Relaxed surfaces of BaLaVNbO6 (R-3)

Miller indices refer to the conventional cell with roughly a = 5.7 Å, c = 28.0 Å. A slab's termination, or an adsorbate's site, needn't be the most stable one. Unless it was free, the lattice is the bulk crystal's, which may come from another functional.

A (10-11) slab (12 Ba, 12 La, 12 Nb, 72 O and 12 V atoms), relaxed in r2SCAN:
120
Lattice="9.7949 0 0 -3.3465 10.9423 0 0 0 31.0178" pbc="T T F"
O -0.711 2.72 7.119
Nb 7.872 2.612 8.428
Ba 1.51 3.48 8.67
O 6.734 4.125 8.74
O 1.955 0.737 8.906
Ba -0.291 8.77 8.908
O 7.163 0.97 8.99
O 0.442 6.136 8.972
O 5.056 9.358 9.385
V 4.944 4.331 9.594
V 3.171 10.036 9.564
O 3.194 5.364 9.834
O 1.267 10.767 9.795
O 4.09 2.644 9.94
O -0.767 2.812 9.897
O 2.446 8.162 9.927
O 7.267 7.617 10.065
La 9.765 0.036 10.213
La -1.526 5.569 10.333
Nb 3.159 0.928 10.407
Nb 1.683 6.443 10.495
La 4.937 7.629 10.84
O -1.13 10.196 11.118
O 5.643 5.147 11.23
O 1.634 1.988 11.271
O 0.744 4.766 11.251
O -0.019 7.434 11.281
La 6.323 1.829 11.531
O 3.634 10.471 11.456
V -0.071 2.977 11.844
V -1.793 8.389 11.869
O 6.19 9.337 12.223
O 4.201 1.117 12.291
O 7.919 3.881 12.284
O 2.554 6.662 12.301
O 8.907 1.176 12.402
Ba 3.114 3.968 12.397
Ba 1.41 9.347 12.419
O 7.335 6.685 12.735
Nb 6.443 4.977 13.119
Nb 4.753 10.413 13.142
O 5.548 3.254 13.527
Ba 1.66 0.523 13.629
Ba 0.022 5.964 13.687
O 3.89 8.782 13.726
O 0.568 3.249 13.769
O -1.087 8.812 13.761
O 6.695 0.669 13.981
O 4.996 6.014 14.037
V 4.828 1.511 14.301
V 3.187 6.984 14.278
O 3.122 2.458 14.796
O 1.455 7.938 14.831
O 5.754 10.423 14.831
O 7.345 4.845 14.871
La 6.49 7.937 14.916
La 8.237 2.527 14.977
O 2.498 5.153 14.961
O 0.825 10.628 14.957
Nb 1.582 3.456 15.514
Nb -0.143 8.943 15.501
La 2.996 9.873 16.038
O 0.614 1.772 16.058
La 4.743 4.463 16.099
O -1.06 7.247 16.053
O 3.889 7.554 16.144
O 5.48 1.977 16.184
O -0.017 4.462 16.184
O -1.684 9.942 16.219
V 8.046 5.416 16.737
V 6.405 10.889 16.714
O 7.885 0.789 17.034
O 6.237 6.386 16.978
O 0.87 9.151 17.246
O 2.526 3.587 17.254
O 7.344 3.618 17.29
Ba 1.416 6.436 17.328
Ba 3.125 0.935 17.386
O 5.686 9.146 17.487
Nb 6.481 1.987 17.873
Nb 4.791 7.423 17.896
O 3.899 5.715 18.281
O 5.673 0.282 18.612
Ba 0.029 3.053 18.596
Ba -1.675 8.432 18.618
O 0.584 0.341 18.724
O -1.115 5.738 18.714
O 3.314 8.52 18.731
O 5.044 3.063 18.792
V 3.232 4.011 19.147
V 1.51 9.423 19.171
La 4.911 10.57 19.485
O 7.599 1.928 19.559
O 1.458 4.966 19.734
O -0.196 10.412 19.745
O 5.591 7.253 19.786
O 0.694 7.634 19.764
O 2.569 2.204 19.897
La 6.296 4.771 20.175
Nb -0.244 5.957 20.52
Nb 1.626 0.529 20.608
La 2.965 6.831 20.681
La 4.815 1.422 20.802
O 3.967 4.783 20.951
O -1.007 4.238 21.088
O 2.206 9.588 21.118
O -2.652 9.756 21.075
O 0.172 1.633 21.22
O -1.755 7.036 21.181
V 6.29 8.069 21.422
V 8.063 2.364 21.451
O 6.178 3.042 21.631
O 7.418 0.488 22.026
O 0.996 6.264 22.043
O 2.83 0.72 22.109
Ba 1.73 3.631 22.107
O 4.5 8.275 22.275
Ba -0.071 8.919 22.345
Nb 3.362 9.788 22.587
O 2.15 9.68 23.896

A (10-14) slab (8 Ba, 8 La, 8 Nb, 48 O and 8 V atoms), relaxed in r2SCAN:
80
Lattice="5.7193 0 0 0.0009 11.34 0 0 0 31.9935" pbc="T T F"
O 2.46 8.257 7.83
Ba 2.88 5.803 7.927
O 0.103 6.016 7.896
La 0.265 8.392 8.312
O 4.463 9.97 9.641
O 4.296 4.246 9.724
Nb 5.708 5.541 9.806
V 2.909 8.61 9.826
O 1.445 4.255 9.885
O 4.35 7.098 9.868
O 1.444 10.081 9.915
O 1.368 7.12 10.044
V 2.871 2.831 10.132
Nb 5.686 0.066 10.15
O 4.285 1.409 10.179
O 1.384 1.464 10.443
La 5.709 2.948 11.939
O 5.619 5.423 11.888
Ba 2.873 5.792 11.879
O 2.971 8.757 11.942
La 2.835 11.234 11.906
O 3.17 3.107 12.049
Ba 0.012 8.4 12
O 5.499 11.172 11.996
O 1.686 1.32 13.613
O 1.573 7.025 13.872
O 1.405 9.894 13.936
V 0.027 0.065 13.984
O 4.532 1.749 14.026
Nb 2.87 2.894 13.999
O 1.229 4.033 13.955
V 5.716 5.682 13.991
O 4.325 7.195 14.01
Nb 2.87 8.56 13.968
O 4.169 10.068 14.083
O 4.094 4.439 14.359
Ba 2.864 0.033 16.024
O 0.11 0.272 16.013
La 0.018 2.835 16.027
O 2.587 2.802 15.963
O 0.279 5.845 16.025
La 2.848 5.812 15.961
O 2.756 8.375 15.975
Ba 0.003 8.614 15.964
O 4.492 4.209 17.628
O 4.418 9.919 17.905
Nb 5.716 0.087 18.02
O 4.261 1.452 17.977
V 2.87 2.966 17.997
O 1.638 4.615 18.032
Nb 5.716 5.753 17.989
O 4.054 6.898 17.962
V 2.839 8.582 18.004
O 1.293 1.622 18.116
O 1.463 10.093 18.052
O 1.18 7.328 18.375
O 5.416 5.54 19.939
Ba 2.854 0.247 19.987
La 2.877 5.699 20.049
O 3.087 8.816 19.991
O 5.616 11.231 20.046
Ba 5.713 2.855 20.109
O 2.967 3.224 20.099
La 0.032 8.753 20.082
O 1.483 7.184 21.544
O 4.301 7.238 21.809
Nb 2.9 8.581 21.838
O 1.498 1.527 21.944
V 5.715 5.817 21.856
O 4.236 1.55 22.12
O 1.421 4.392 22.102
O 1.424 9.906 22.073
V 5.677 0.037 22.162
Nb 2.878 3.106 22.182
O 4.29 4.401 22.263
O 4.124 10.017 22.347
La 2.602 0.255 23.676
O 2.763 2.631 24.092
Ba 5.706 2.844 24.061
O 0.407 0.391 24.158

A (10-17) slab (16 Ba, 16 La, 16 Nb, 96 O and 16 V atoms), relaxed in r2SCAN with the first 58 atoms held:
160
Lattice="11.4426 0 0 -2.8547 14.7852 0 0 0 27.9856" pbc="T T F"
Ba 2.864 13.806 11.719
Ba 8.586 13.806 11.719
O -0.144 13.703 11.76
O 5.577 13.703 11.76
O 1.589 6.663 11.929
O 7.31 6.663 11.929
V 2.858 5.041 12.118
V 8.58 5.041 12.118
O 4.278 3.568 12.376
O 9.999 3.568 12.376
O 1.313 3.757 12.543
O 7.035 3.757 12.543
La 0.006 11.09 12.464
La 5.727 11.09 12.464
O 3.232 10.975 12.602
O 8.953 10.975 12.602
Nb -0.001 2.288 12.919
Nb 5.721 2.288 12.919
O -0.367 8.385 13.236
O 5.355 8.385 13.236
O 4.407 0.818 13.295
O 10.128 0.818 13.295
La 2.859 8.271 13.373
La 8.581 8.271 13.373
O 1.443 1.008 13.462
O 7.164 1.008 13.462
V 0.007 14.32 13.72
V 5.728 14.32 13.72
O 1.277 12.697 13.908
O 6.998 12.697 13.908
Ba 0.001 5.555 14.119
Ba 5.722 5.555 14.119
O 3.01 5.657 14.077
O 8.731 5.657 14.077
O -1.593 13.164 14.315
O 4.129 13.164 14.315
Nb 2.864 11.616 14.463
Nb 8.585 11.616 14.463
O 1.598 10.069 14.611
O 7.32 10.069 14.611
O -0.149 2.79 14.849
O 5.572 2.79 14.849
Ba 2.859 2.893 14.807
Ba 8.581 2.893 14.807
O -1.271 10.535 15.018
O 4.45 10.535 15.018
V -0.001 8.913 15.206
V 5.72 8.913 15.206
O 1.418 7.44 15.464
O 7.139 7.44 15.464
La 0.001 0.177 15.553
La 5.722 0.177 15.553
O 4.175 7.629 15.632
O 9.896 7.629 15.632
O 3.227 0.062 15.69
O 8.948 0.062 15.69
Nb 2.861 6.16 16.007
Nb 8.582 6.16 16.007
O 3.322 5.696 7.777
O 9.043 5.696 7.777
O 0.126 12.422 7.962
O 5.847 12.422 7.962
Ba 2.848 12.472 8.085
Ba 8.568 12.473 8.085
Nb 2.945 3.993 8.433
Nb 8.667 3.993 8.433
O 2.676 9.626 8.696
O 8.397 9.626 8.696
Ba 0.006 9.907 8.696
Ba 5.728 9.907 8.696
O 1.438 2.79 8.768
O 4.429 2.845 8.775
O 7.159 2.79 8.768
O 10.15 2.845 8.775
V 0.044 1.274 9.098
V 5.766 1.274 9.098
O -1.45 14.492 9.316
O 4.271 14.491 9.316
O 1.453 14.55 9.407
O 7.175 14.55 9.407
O 0.401 7.283 9.486
La 2.794 7.333 9.451
O 6.122 7.283 9.486
La 8.515 7.333 9.451
Nb 0.008 13.237 9.692
Nb 5.729 13.238 9.692
O 2.359 4.842 10.118
O 8.08 4.842 10.118
O -1.333 11.734 10.18
O 4.388 11.734 10.18
La 0.05 4.297 10.348
La 5.771 4.297 10.348
O 1.428 11.878 10.371
O 7.15 11.878 10.371
V 2.871 10.422 10.643
V 8.592 10.422 10.643
Ba 2.882 1.584 10.941
Ba 8.603 1.584 10.941
O -1.524 8.899 10.884
O 4.197 8.899 10.884
O 0.099 1.765 11.01
O 5.82 1.765 11.01
O 1.302 9.277 11.303
O 7.023 9.277 11.303
Nb -0.001 7.734 11.355
Nb 5.72 7.734 11.355
O 4.456 6.215 11.526
O 10.177 6.215 11.526
O 2.451 12.302 16.345
O 8.172 12.302 16.345
La -0.008 12.234 16.445
La 5.714 12.234 16.445
O 1.524 4.726 16.455
O 7.245 4.726 16.455
O 4.276 4.87 16.601
O 9.997 4.87 16.601
V -0.006 3.402 16.794
V 5.716 3.402 16.794
O 1.282 1.74 16.961
O 7.003 1.74 16.961
O 0.146 9.443 17.174
O 5.867 9.443 17.174
Ba 2.882 9.451 17.155
Ba 8.603 9.451 17.155
O 4.207 2.138 17.333
O 9.928 2.138 17.333
Nb 2.944 0.618 17.631
Nb 8.665 0.618 17.631
O -1.294 13.965 17.76
O 4.428 13.965 17.76
O 2.712 6.806 17.901
O 8.434 6.806 17.901
Ba -0.025 6.638 18.03
Ba 5.697 6.638 18.03
O 1.629 14.329 18.176
O 7.35 14.329 18.176
V 2.898 12.642 18.268
V 8.619 12.642 18.268
O -1.368 11.276 18.519
O 4.353 11.276 18.519
La 2.752 4.086 18.662
La 8.473 4.086 18.662
O 1.383 11.348 18.741
O 7.105 11.348 18.741
O 0.364 3.721 18.865
O 6.085 3.721 18.865
Nb 0.055 9.983 18.966
Nb 5.777 9.983 18.966
La 0.163 1.478 19.111
La 5.884 1.478 19.111
O 2.489 1.552 19.341
O 8.211 1.552 19.341
O -1.376 8.587 19.469
O 4.345 8.587 19.469
O 1.347 8.588 19.605
O 7.068 8.588 19.605
V 2.877 7.481 19.738
V 8.598 7.481 19.738
O 3.072 5.714 20.201
O 8.793 5.714 20.201

A (01-18) slab (8 Ba, 8 La, 8 Nb, 48 O and 8 V atoms), relaxed in r2SCAN:
80
Lattice="5.7193 0 0 0.0033 16.1146 0 0 0 27.0315" pbc="T T F"
O 4.471 0.025 7.974
O 1.883 11.647 8.179
O 1.844 4.173 8.359
O 3.855 7.916 8.359
Ba 2.938 13.879 8.889
Ba 2.963 1.987 9.011
O 0.044 6.007 9.222
O 5.71 9.848 9.226
V 0.212 11.91 9.222
O 0.088 14.011 9.186
La 2.77 10.024 9.331
V 0.192 4 9.371
La 2.768 5.893 9.374
Nb 5.472 7.915 9.366
Nb 5.661 15.976 9.365
O 0.153 1.915 9.55
O 1.805 15.944 10.113
O 1.617 7.922 10.322
O 4.065 4.043 10.54
O 4.14 11.944 10.458
O 1.35 11.924 10.841
O 4.601 16.041 10.922
O 4.558 7.78 10.996
O 1.104 4.052 11.172
O 2.86 1.939 11.969
La 0.027 1.97 12.023
O 2.879 9.967 11.998
Nb 2.917 11.974 12.032
Ba 0.054 13.904 12.026
V 2.833 16.032 11.987
O 2.832 5.882 12.15
V 2.83 7.918 12.101
Nb 2.891 3.89 12.152
Ba 0.017 9.973 12.164
O 2.879 13.984 12.169
La 5.683 5.946 12.324
O 1.113 0.073 13.208
O 4.563 3.823 13.276
O 1.192 7.859 13.36
O 4.403 11.995 13.354
O 4.172 7.9 13.675
O 1.664 12.038 13.668
O 1.74 3.708 13.821
O 4.013 16.073 13.753
La 2.893 13.95 14.704
O 5.697 5.912 14.859
Ba 2.839 9.923 14.865
V 0.027 11.978 14.927
O 0.023 14.013 14.878
Nb 5.684 16.005 14.877
La 2.826 1.811 15.006
V 0.024 3.864 15.041
Ba 2.802 5.992 15.002
Nb 5.658 7.922 14.997
O 5.697 9.929 15.03
O 5.711 1.842 15.059
O 1.752 15.842 15.857
O 4.018 12.116 16.032
O 3.974 3.855 16.107
O 1.506 7.972 16.187
O 4.511 15.852 16.488
O 4.436 7.952 16.57
O 1.24 11.975 16.705
O 1.052 3.952 16.915
O 2.699 1.866 17.478
Nb 2.915 3.92 17.664
La 0.087 9.872 17.696
Nb 3.104 11.98 17.662
La 0.088 14.003 17.655
V 2.665 15.895 17.658
O 2.768 5.885 17.844
V 2.644 7.986 17.806
O 2.865 10.048 17.802
O 2.813 13.889 17.808
Ba 5.609 1.794 18.018
Ba 5.638 6.016 18.141
O 4.721 11.979 18.669
O 1.012 15.722 18.67
O 0.973 8.249 18.849
O 4.101 3.755 19.055

A (0001) slab (8 Ba, 8 La, 8 Nb, 48 O and 8 V atoms, net moment 0.7 μB), relaxed in r2SCAN with the first 40 atoms held:
80
Lattice="5.7193 0 0 0.0021 9.9095 0 0 0 33.2069" pbc="T T F"
O 0.137 1.718 12.534
O 4.264 3.982 12.548
O 1.297 4.232 12.521
O 2.997 6.673 12.534
O 1.406 8.937 12.548
O 4.158 9.186 12.521
Ba 2.861 1.66 12.645
Ba 0.002 6.615 12.645
Nb 0.002 3.313 13.744
Nb 2.863 8.268 13.744
Ba 0.001 0.011 14.843
Ba 2.862 4.966 14.843
O 1.459 2.644 14.94
O 4.32 7.598 14.94
O 4.426 2.394 14.967
O 5.586 4.908 14.954
O 1.568 7.349 14.967
O 2.728 9.863 14.954
V 2.859 1.66 16.087
V 5.719 6.615 16.087
La 5.714 3.315 17.12
La 2.855 8.27 17.12
O 1.227 1.136 17.246
O 4.088 6.091 17.246
O 4.097 0.523 17.298
O 3.197 3.312 17.273
O 1.239 5.478 17.298
O 0.339 8.267 17.273
Nb 0.002 0.012 18.354
Nb 2.862 4.967 18.354
O 5.386 1.666 19.435
O 4.486 4.455 19.41
O 2.527 6.621 19.435
O 1.627 9.41 19.41
O 1.636 3.842 19.462
O 4.497 8.797 19.462
La 2.869 1.663 19.588
La 0.011 6.618 19.588
V 0.005 3.318 20.621
V 2.866 8.273 20.621
O 1.203 1.987 8.133
O 4.007 2.874 8.144
O 4.063 6.942 8.134
O 1.148 7.828 8.144
O 0.509 4.95 8.158
O 3.371 9.905 8.157
La 2.857 4.925 8.277
La 5.718 9.879 8.275
Nb 2.854 1.626 8.98
Nb 5.714 6.581 8.98
O 1.617 0.444 10.243
O 4.52 1.147 10.237
O 2.447 3.28 10.24
La 5.719 3.281 10.216
O 4.478 5.399 10.243
O 1.661 6.101 10.237
La 2.861 8.235 10.215
O 5.307 8.235 10.24
V 2.856 4.943 11.453
V 5.717 9.898 11.453
Ba 0.005 0.017 21.789
O 2.97 0.06 21.779
O 1.417 2.366 21.791
O 4.172 2.568 21.77
O 0.113 5.02 21.789
Ba 2.861 4.962 21.765
O 4.27 7.307 21.796
O 1.324 7.508 21.772
Nb 2.86 1.647 23.02
Nb 5.72 6.639 23.011
Ba 0.001 3.307 23.979
Ba 2.865 8.289 24.017
O 1.471 0.778 24.137
O 4.325 0.89 24.124
O 5.662 8.281 24.114
O 2.8 3.302 24.169
O 4.349 5.745 24.185
O 1.455 5.864 24.169
V 2.863 4.972 25.009
V 0.003 0.014 25.096

A (11-20) slab (8 Ba, 8 La, 8 Nb, 48 O and 8 V atoms), relaxed in r2SCAN:
80
Lattice="9.7949 0 0 -3.3458 9.3276 0 0 0 27.1843" pbc="T T F"
O 4.149 5.8 8.144
O 6.027 1.276 8.232
O -0.841 6.204 8.292
O 0.533 0.667 8.41
O -0.07 3.464 9.088
Ba 1.708 5.828 9.134
O 3.297 1.029 9.221
Ba 4.99 3.555 9.17
La 8.274 1.179 9.289
V 1.543 2.142 9.33
Nb -1.476 4.763 9.317
V 4.798 6.897 9.309
O 3.207 8.166 9.292
Nb 5.062 0.143 9.392
La -1.746 8.189 9.371
O 6.565 6.019 9.68
O 0.629 7.984 10.327
O 7.433 3.211 10.494
O 2.512 3.629 10.534
O 5.632 8.505 10.569
O 5.66 0.988 10.93
O 4.172 5.993 10.955
O 0.74 1.484 11.068
O -1.037 5.473 11.108
O -1.751 8.178 11.914
O 4.921 3.578 12.047
Nb 3.221 4.624 12.108
O 1.543 5.722 12.142
La 6.429 5.787 12.122
V -0.076 6.997 12.118
Ba 3.27 1.172 12.181
V 6.555 2.364 12.169
La -0.017 3.517 12.183
Ba 3.169 8.1 12.231
Nb 6.431 9.305 12.21
O 8.207 1.188 12.461
O 7.382 3.812 13.343
O 2.331 3.352 13.357
O 5.72 7.882 13.381
O 0.775 8.32 13.516
O 4.003 5.668 13.668
O 0.743 0.848 13.84
O 5.793 1.308 13.827
O -0.941 6.106 13.803
O -0.083 3.472 14.723
La 8.141 1.143 15.001
V 1.569 2.297 15.015
Ba 4.854 3.489 15.003
Nb -1.652 4.683 14.974
Ba 1.609 5.888 14.953
O 3.236 8.266 15.042
Nb 4.904 0.036 15.076
O 3.203 1.082 15.137
V 4.854 6.991 15.066
La -1.651 8.201 15.062
O 6.53 5.81 15.27
O 7.384 3.176 16.115
O 5.815 8.515 16.076
O 0.606 7.995 16.23
O 2.464 3.672 16.254
O 5.612 1.032 16.65
O -0.853 5.483 16.615
O 0.691 1.449 16.69
O 4.149 6.004 16.856
O -1.786 7.969 17.504
Nb 3.062 4.517 17.793
La 6.524 5.799 17.813
V 6.582 2.518 17.854
La -0.149 3.482 17.895
O 1.571 5.822 17.892
V -0.019 7.091 17.875
Nb 6.254 9.225 17.867
Ba 3.135 1.106 18.013
O 4.828 3.632 17.963
Ba 3.07 8.16 18.05
O 8.194 1.196 18.095
O 7.591 3.993 18.773
O 5.619 7.784 18.892
O 2.097 3.385 18.953
O 0.63 8.188 19.04

A (2-1-16) slab (12 Ba, 12 La, 12 Nb, 72 O and 12 V atoms, net moment 0.1 μB), relaxed in r2SCAN with the first 52 atoms held:
120
Lattice="9.9095 0 0 3.3083 10.8498 0 0 0 30.4085" pbc="T T F"
Nb 1.653 2.41 12.181
Nb 3.307 7.835 12.181
O 2.322 0.626 12.789
Ba 8.26 3.344 12.76
La 9.913 8.888 12.825
O 7.526 0.546 12.866
O 3.248 3.367 12.933
O 9.386 6.032 12.985
O 3.818 6.082 13.004
O 4.961 8.576 13.035
V 4.955 4.4 13.418
V 6.613 9.762 13.373
O 6.607 5.586 13.756
O 7.75 8.08 13.788
O 12.092 8.13 13.806
O 10.643 2.766 13.926
O 8.32 10.795 13.858
O 5.938 2.686 14.003
La 1.655 5.274 13.967
Ba 3.308 10.818 14.032
Nb 6.607 0.902 14.611
Nb 8.261 6.327 14.611
Ba 3.305 1.836 15.19
O 10.584 9.968 15.219
La 4.958 7.38 15.255
O 5.879 9.888 15.296
O 8.202 1.859 15.363
O 4.431 4.525 15.415
O 8.773 4.574 15.434
O 9.915 7.069 15.465
V 9.909 2.892 15.848
V 11.567 8.255 15.803
O 1.652 4.078 16.186
O 2.795 6.573 16.218
O 7.136 6.622 16.236
O 3.365 9.288 16.288
O 0.983 1.179 16.433
O 5.688 1.259 16.356
La 6.61 3.767 16.397
Ba 8.262 9.311 16.462
Nb 3.306 4.82 17.041
Nb 4.96 10.245 17.041
Ba 8.259 0.329 17.62
O 5.629 8.46 17.649
La 9.912 5.873 17.685
O 10.833 8.381 17.726
O 3.247 0.352 17.793
O 9.385 3.017 17.845
O 3.817 3.067 17.864
O 4.96 5.561 17.895
V 6.612 6.747 18.233
V 4.954 1.385 18.278
O 2.235 2.404 7.599
Ba 8.389 6.288 7.904
O 7.557 3.438 8.085
O 3.28 6.897 8.242
O 9.552 8.813 8.239
La 6.695 1.128 8.332
V 3.397 1.849 8.675
V 4.924 7.523 8.694
O 4.277 9.285 8.659
O 8.607 0.249 8.909
O 4.377 0.145 8.956
O 4.984 2.873 9.044
Ba 9.951 2.89 9.046
O 5.866 5.679 8.972
O 6.859 8.167 9.049
O 10.437 5.613 9.143
La 11.85 8.595 9.088
Nb 6.535 4.026 9.689
Nb 8.337 9.256 9.665
Ba 3.176 4.982 9.973
O 2.539 1.99 10.368
O 7.254 2.179 10.432
O 8.11 4.981 10.472
La 5.041 10.336 10.473
O 4.551 7.494 10.64
O 9.865 10.19 10.607
O 8.935 7.613 10.785
V 9.946 5.899 10.919
V 8.269 0.445 10.964
O 11.638 7.05 11.281
O 9.971 1.481 11.422
O 5.625 4.306 11.444
O 7.172 9.559 11.39
O 12.695 9.591 11.394
La 6.702 6.86 11.549
O 10.872 4.198 11.552
Ba 4.974 1.486 11.657
O 7.715 5.018 18.459
O 2.178 5.201 18.642
La 1.547 2.263 18.687
O 6.597 2.569 18.703
O 8.339 7.74 18.788
Ba 3.246 7.836 18.848
O 4.112 10.644 18.84
O 9.255 10.528 18.869
Nb 8.312 3.402 19.576
Nb 9.948 8.664 19.554
La 5.041 4.229 19.925
Ba 6.642 9.673 19.998
O 11.537 9.744 20.107
O 8.856 1.62 20.217
O 9.847 4.37 20.205
O 10.663 6.995 20.189
O 5.991 6.816 20.25
O 4.588 1.512 20.524
V 1.717 5.255 20.56
V 3.325 10.684 20.773
O 2.604 3.538 20.926
La 6.777 0.572 21.027
O 7.093 3.94 20.996
O 9.005 9.213 21.184
O 3.529 5.953 21.256
O 4.238 8.904 21.292
O 1.682 0.62 21.609
Nb 3.024 1.854 21.557
Ba 8.275 6.336 21.589
Nb 4.858 7.211 21.738
O 6.102 6.981 23.023

A (10-14) slab (16 Ba, 16 La, 16 Nb, 96 O and 16 V atoms), relaxed in r2SCAN with the first 64 atoms held:
160
Lattice="11.34 0 0 -0.0009 11.4386 0 0 0 32.0071" pbc="T T F"
O 9.785 1.226 13.72
O 9.784 6.945 13.72
O 7.032 1.457 13.837
O 1.156 1.623 13.791
O 7.031 7.176 13.837
O 1.156 7.343 13.791
Nb 0 0 13.989
Nb 5.67 0 13.989
O 4.141 1.295 13.954
V 2.803 2.862 14.01
V 8.537 2.857 13.969
O 7.199 4.424 14.024
Nb 0 5.719 13.989
Nb 5.67 5.719 13.989
O 4.141 7.014 13.954
V 2.802 8.582 14.01
V 8.536 8.576 13.969
O 7.198 10.144 14.024
O 4.308 4.262 14.141
O 4.307 9.982 14.141
O 10.183 4.096 14.188
O 10.183 9.815 14.188
O 1.555 4.494 14.259
O 1.555 10.213 14.259
La 2.927 0.007 15.957
Ba 8.486 0 16.034
O 5.615 0.135 15.991
O 0.085 0.335 15.964
O 2.8 2.524 16.044
O 8.61 2.724 16.016
Ba 5.739 2.859 15.973
La 2.927 5.727 15.957
Ba 8.486 5.719 16.034
O 5.614 5.854 15.991
O 0.084 6.054 15.964
O 2.8 8.243 16.044
O 8.609 8.443 16.016
Ba 5.738 8.578 15.973
La 11.298 2.851 16.05
La 11.297 8.571 16.05
O 1.329 4.084 17.748
O 1.329 9.804 17.748
O 4.041 4.482 17.819
O 4.04 10.202 17.819
O 9.916 4.316 17.866
O 9.916 10.035 17.866
V 5.688 0.002 18.038
Nb 2.885 2.859 18.018
Nb 8.555 2.859 18.018
O 7.026 4.154 17.983
V 0.082 5.716 17.997
V 5.687 5.721 18.038
Nb 2.884 8.578 18.018
Nb 8.554 8.578 18.018
O 7.025 9.873 17.983
V 0.081 11.435 17.997
O 10.084 1.564 18.053
O 10.083 7.283 18.053
O 1.729 1.235 18.216
O 7.193 1.402 18.17
O 1.728 6.955 18.216
O 7.192 7.121 18.17
O 4.44 1.633 18.287
O 4.44 7.353 18.287
O 10.83 0.401 7.872
O 5.879 0.488 7.886
O 2.973 2.604 7.908
Ba 11.304 2.792 7.888
O 8.433 2.488 8.033
Ba 2.87 0.021 8.058
La 8.573 0.145 8.32
La 5.635 2.597 8.322
O 1.381 4.314 9.749
O 9.898 9.872 9.718
O 1.46 9.969 9.703
Nb 2.762 3.001 9.81
O 4.292 4.223 9.826
O 9.984 4.229 9.816
O 4.167 9.968 9.781
O 7.232 10.056 9.826
V 11.289 11.359 9.844
Nb 8.513 3.019 9.934
O 7.059 4.274 9.856
V 5.683 11.372 9.908
O 1.301 1.537 9.956
O 4.237 1.464 9.975
V 5.636 5.783 10.037
O 4.153 7.176 10.021
V 11.325 5.756 10.136
Nb 2.808 8.569 10.098
O 7.13 1.452 10.174
O 7.162 7.171 10.208
O 1.298 7.261 10.246
Nb 8.504 8.577 10.163
O 9.787 1.371 10.289
O 9.868 7.139 10.491
Ba 2.835 0.104 11.897
La 0.006 2.777 11.884
O 2.672 2.992 11.884
O 8.608 3.178 11.95
Ba 2.832 5.682 11.924
La 11.333 8.638 11.88
La 8.329 0.141 12.018
Ba 5.552 2.857 12.015
O 11.332 5.256 12.04
O 5.727 5.597 11.994
La 8.38 5.696 11.993
Ba 5.596 8.611 11.964
O 2.743 8.8 11.972
O 8.606 9.015 12
O 0.02 11.112 11.986
O 5.713 11.311 11.983
La 5.844 2.881 20.014
O 8.497 2.981 20.013
O 2.893 3.322 19.967
Ba 8.672 5.721 19.992
La 5.894 8.437 19.989
O 8.511 8.706 20.024
O 2.864 8.904 20.021
O 5.618 11.002 20.007
O 0.14 11.216 20.035
Ba 8.627 11.406 20.043
Ba 0.053 2.896 20.083
O 5.617 5.4 20.057
O 0.212 5.587 20.123
La 2.878 5.801 20.123
Ba 0.049 8.474 20.11
La 2.89 11.378 20.127
O 4.356 1.439 21.516
O 4.437 7.206 21.718
Nb 5.721 0.001 21.844
O 1.586 1.318 21.762
O 7.062 1.408 21.799
O 7.093 7.128 21.832
Nb 0.077 0.009 21.909
V 2.899 2.822 21.871
O 10.071 1.401 21.986
V 8.589 2.795 21.97
O 9.986 7.114 22.033
Nb 5.711 5.559 22.073
O 1.583 7.041 22.05
V 8.54 8.646 22.1
O 4.241 4.349 22.191
O 7.167 4.305 22.152
O 9.934 4.354 22.181
Nb 0.122 5.577 22.197
V 2.935 8.657 22.162
O 6.993 9.962 22.181
O 10.057 10.048 22.227
O 1.505 4.265 22.258
O 1.426 10.049 22.302
O 4.327 10.143 22.287
La 8.589 5.982 23.685
La 5.652 8.433 23.687
Ba 0.017 8.557 23.948
O 5.791 6.09 23.974
Ba 2.921 5.787 24.119
O 11.252 5.974 24.099
O 8.343 8.09 24.121
O 3.393 8.178 24.135
